Relaxed surfaces of Cs2SiTe3 (C2/m)

Miller indices refer to the conventional cell with roughly a = 14.7 Å, b = 7.8 Å, c = 10.8 Å, beta = 122.4°. A slab's termination, or an adsorbate's site, needn't be the most stable one. Unless it was free, the lattice is the bulk crystal's, which may come from another functional.

A (11-1) slab (8 Cs, 4 Si and 12 Te atoms), relaxed in r2SCAN+rVV10:
24
Lattice="8.3264 0 0 0.4191 10.0285 0 0 0 27.3419" pbc="T T F"
Cs 1.762 6.539 8.396
Te 4.392 3.909 8.651
Te 5.768 7.835 8.867
Cs 7.058 1.35 9.194
Si 5.633 5.517 10.013
Te 2.31 9.681 10.259
Te 7.815 4.702 10.852
Si 4.502 8.784 10.927
Cs 2.603 2.863 11.993
Te 4.228 6.438 12.001
Te 5.402 0.235 12.397
Cs 8.592 7.765 13.015
Cs 6.269 3.654 14.327
Te 0.714 1.155 14.945
Te 2.307 4.981 15.341
Cs 3.933 8.556 15.349
Si 2.033 2.634 16.415
Te 7.047 6.717 16.49
Te 4.225 1.737 17.083
Si 0.902 5.902 17.329
Cs 7.384 0.04 18.147
Te 0.767 3.583 18.475
Te 2.143 7.51 18.69
Cs 4.774 4.88 18.946

A (010) slab (12 Cs, 6 Si and 18 Te atoms), relaxed in r2SCAN+rVV10:
36
Lattice="10.7815 0 0 2.914 12.4339 0 0 0 27.9507" pbc="T T F"
Te 0 0 8.2
Si 1.037 1.449 10.046
Si 12.658 10.985 10.046
Te 3.506 1.412 10.107
Cs 7.428 2.239 10.131
Te 10.865 3.727 10.111
Te 2.831 8.707 10.111
Cs 6.268 10.194 10.131
Te 10.189 11.022 10.107
Cs 3.544 5.124 10.187
Cs 10.151 7.309 10.187
Te 0 0 11.951
Te 6.848 6.217 12.082
Cs 3.188 1.141 13.975
Te 6.699 2.519 13.975
Cs 10.325 3.635 13.975
Si 5.77 4.793 13.975
Te 3.321 4.986 13.975
Te 10.374 7.448 13.975
Si 7.925 7.641 13.975
Cs 3.371 8.799 13.975
Te 6.997 9.915 13.975
Cs 10.507 11.293 13.975
Te 6.848 6.217 15.868
Te 0 0 16
Te 3.506 1.412 17.844
Cs 7.428 2.239 17.82
Te 10.865 3.727 17.84
Cs 3.544 5.124 17.763
Cs 10.151 7.309 17.763
Te 2.831 8.707 17.84
Cs 6.268 10.194 17.82
Te 10.189 11.022 17.844
Si 1.037 1.449 17.905
Si 12.658 10.985 17.905
Te 0 0 19.75

A (110) slab (8 Cs, 4 Si and 12 Te atoms), relaxed in r2SCAN+rVV10 with the first 12 atoms held:
24
Lattice="8.3264 0 0 -3.2328 9.5024 0 0 0 28.4071" pbc="T T F"
Te 4.372 5.886 11.573
Si -2.68 7.988 11.654
Cs 3.512 2.043 12.236
Te 7.443 0.473 12.498
Te -0.539 7.9 12.864
Cs -1.136 4.267 13.611
Cs 2.578 7.193 14.796
Te 1.981 3.559 15.543
Te 5.558 1.484 15.909
Cs -2.07 9.417 16.171
Si 4.122 3.472 16.753
Te 5.396 5.574 16.834
Cs 6.081 5.121 8.358
Te 5.598 1.552 8.923
Te -2.327 8.995 9.309
Cs 1.568 7.534 9.772
Si 7.748 1.495 10.098
Te 0.698 3.604 10.18
Te 0.744 7.856 18.227
Si 5.253 0.463 18.309
Cs -0.126 3.926 18.635
Te 3.769 2.465 19.098
Te 7.403 0.406 19.484
Cs 3.687 6.339 20.049

A (20-1) slab (8 Cs, 4 Si and 12 Te atoms), relaxed in r2SCAN+rVV10:
24
Lattice="7.7983 0 0 -3.8992 9.2489 0 0 0 29.7465" pbc="T T F"
Te 3.899 6.865 8.477
Cs 0 7.138 8.572
Cs 3.899 3.189 9.684
Te 0 3.392 9.764
Si 3.899 7.527 10.841
Te -2.007 9.238 11.373
Te 2.007 9.238 11.373
Si 0 1.747 11.585
Te 3.899 5.718 12.519
Cs 0 6.062 12.631
Te 0 2.594 13.899
Cs 3.899 2.197 14.445
Cs 3.899 8.318 15.301
Te 0 7.921 15.848
Cs 0 4.454 17.115
Te 3.899 4.798 17.227
Si 0 8.768 18.161
Te 2.007 1.277 18.373
Te 5.792 1.277 18.373
Si 3.899 2.988 18.905
Te 0 7.124 19.983
Cs 3.899 7.326 20.062
Cs 0 3.378 21.175
Te 3.899 3.651 21.269
